Relaxed crystal structures

CsAgCl4 (C2/c), relaxed in PBE:
{"group": "C2/c", "cell": {"a": 13.302, "b": 6.311, "c": 10.393, "beta": 102.8}, "sites": [["Cs", "4e", 0, 0.2328, 0.25], ["Ag", "4c", 0.25, 0.25, 0], ["Cl", "8f", 0.0717, 0.267, 0.9306], ["Cl", "8f", 0.2327, -0.0203, 0.1461]]}
